Relaxed structures from a DFT study of these cases:
- MoO2Cl2 adsorbed on a full inhibitor layer of 3-hexyne (bound by hexyne → C6H9* + ½ H2; 3.0 per nm²) on bare Pt(111)
- the reaction MoO2Cl2 → MoO2Cl* + Cl* at a full inhibitor layer of 3-hexyne (bound by hexyne → C6H9* + ½ H2; 3.0 per nm²) on bare Pt(111)
- MoO2Cl2 adsorbed on a full inhibitor layer of 3-hexyne (bound by hexyne → C6H9* + ½ H2; 3.0 per nm²), less one molecule per cell, on bare Pt(111)
- the reaction MoO2Cl2 → MoO2Cl* + Cl* at a full inhibitor layer of 3-hexyne (bound by hexyne → C6H9* + ½ H2; 3.0 per nm²), less one molecule per cell, on bare Pt(111)

They can include metastable forms and reference structures, such as a clean host or a free molecule. Learned potentials proposed many of the starting structures, and made any amorphous part.

A slab (C24Cl2H36MoO2Pt100), relaxed in r2SCAN+rVV10 with the first 50 atoms held:
165
Lattice="13.878 0 0 -6.939 12.0187 0 0 0 25" pbc="T T F"
Pt 0 1.602 6
Pt 2.776 1.602 6
Pt 5.551 1.602 6
Pt 8.327 1.602 6
Pt 11.102 1.602 6
Pt -1.388 4.006 6
Pt 1.388 4.006 6
Pt 4.163 4.006 6
Pt 6.939 4.006 6
Pt 9.715 4.006 6
Pt -2.776 6.41 6
Pt 0 6.41 6
Pt 2.776 6.41 6
Pt 5.551 6.41 6
Pt 8.327 6.41 6
Pt -4.163 8.814 6
Pt -1.388 8.814 6
Pt 1.388 8.814 6
Pt 4.163 8.814 6
Pt 6.939 8.814 6
Pt -5.551 11.217 6
Pt -2.776 11.217 6
Pt 0 11.217 6
Pt 2.776 11.217 6
Pt 5.551 11.217 6
Pt 1.388 0.801 8.266
Pt 4.163 0.801 8.266
Pt 6.939 0.801 8.266
Pt 9.715 0.801 8.266
Pt 12.49 0.801 8.266
Pt 0 3.205 8.266
Pt 2.776 3.205 8.266
Pt 5.551 3.205 8.266
Pt 8.327 3.205 8.266
Pt 11.102 3.205 8.266
Pt -1.388 5.609 8.266
Pt 1.388 5.609 8.266
Pt 4.163 5.609 8.266
Pt 6.939 5.609 8.266
Pt 9.715 5.609 8.266
Pt -2.776 8.012 8.266
Pt 0 8.012 8.266
Pt 2.776 8.012 8.266
Pt 5.551 8.012 8.266
Pt 8.327 8.012 8.266
Pt -4.163 10.416 8.266
Pt -1.388 10.416 8.266
Pt 1.388 10.416 8.266
Pt 4.163 10.416 8.266
Pt 6.939 10.416 8.266
Pt 2.736 0.042 10.537
Pt 1.382 2.446 10.491
Pt 4.133 2.44 10.493
Pt 6.904 2.424 10.488
Pt 9.646 2.436 10.522
Pt -1.397 2.477 10.484
Pt 8.305 4.837 10.543
Pt 11.07 4.829 10.539
Pt 2.752 4.877 10.546
Pt -1.395 7.198 10.515
Pt -2.822 9.626 10.485
Pt 2.754 9.591 10.528
Pt 8.3 9.596 10.54
Pt -1.431 12.01 10.512
Pt 1.425 11.995 10.527
Pt 4.195 12.016 10.478
Pt 0.036 4.827 10.602
Pt 5.492 4.847 10.558
Pt -4.158 7.209 10.605
Pt 1.345 7.232 10.625
Pt 4.133 7.246 10.631
Pt 6.91 7.222 10.563
Pt -0.009 9.632 10.554
Pt 5.544 9.593 10.554
Pt 6.955 11.97 10.596
Pt -0.083 1.659 12.706
Pt 5.448 1.701 12.711
Pt 11.08 1.671 12.663
Pt -1.507 8.88 12.722
Pt 2.676 1.638 12.831
Pt 8.29 1.637 12.772
Pt 6.873 4.019 12.816
Pt -4.289 8.781 12.841
Pt -0.07 11.232 12.784
Pt -2.792 11.293 12.834
Pt 2.729 11.295 12.824
Pt -1.482 4.04 12.885
Pt 9.599 3.983 12.947
Pt 1.256 4.082 12.943
Pt 4.084 4.076 12.855
Pt 8.203 6.399 12.891
Pt -2.935 6.461 12.937
Pt 5.358 6.518 12.923
Pt 4.038 8.881 12.916
Pt 5.564 11.314 12.878
Pt -0.112 6.515 12.962
Pt 2.633 6.501 13.03
Pt 1.251 8.849 12.994
Pt 6.829 8.843 12.978
Pt -5.604 11.268 12.987
C 2.871 3.885 14.439
C -4.659 9.943 14.438
C 3.565 10.107 14.439
C 4.331 11.27 14.443
C 2.16 2.695 14.456
C -2.055 5.143 14.458
C -1.404 6.378 14.506
C -3.771 11.006 14.526
Cl 7.325 0.616 14.814
H 10.226 2.591 15.028
C 9.89 3.625 14.966
Mo 6.986 5.423 15.036
C 6.949 9.111 15.036
C 1.298 9.168 15.034
C 2.586 6.259 15.082
O 5.548 6.409 15.124
H 11.695 1.188 15.227
H 0.544 9.929 15.23
H 6.366 10.01 15.207
H -0.583 2.813 15.326
H 1.539 6.415 15.331
H -1.156 8.311 15.388
H 1.163 1.115 15.48
H 8.949 3.674 15.514
C 10.922 4.59 15.517
C 3.019 4.877 15.54
H 3.21 7.037 15.513
H 0.999 8.242 15.515
H 6.464 8.271 15.523
C 8.377 9.329 15.512
C 2.659 9.649 15.536
C 11.318 0.228 15.587
H 3.986 0.657 15.585
C 1.44 2.154 15.668
C -1.536 7.328 15.67
H 4.065 4.887 15.846
H 8.826 8.369 15.787
C -3.37 11.689 15.795
H 10.292 0.396 15.94
H -2.609 7.461 15.858
H -1.463 10.669 15.893
H 10.418 5.43 16.007
O 8.215 6.118 15.988
C 0.192 2.927 16.087
H 3.178 8.854 16.082
Cl 6.367 3.533 16.218
H 0.382 3.997 16.192
H 2.518 10.472 16.249
H -2.342 4.091 16.28
H 2.436 4.562 16.417
H -5.498 9.961 16.414
H 6.31 11.742 16.441
H -4.249 11.817 16.436
H 2.169 2.158 16.489
C -2.335 10.829 16.527
C 5.261 11.77 16.742
H 0.201 6.641 16.806
H -2.752 9.856 16.794
H -0.182 2.543 17.039
C -0.863 6.833 16.95
H 4.98 10.771 17.082
H -1.323 5.911 17.309
H -2.011 11.332 17.44
H 12.106 0.438 17.585
H -0.963 7.586 17.735
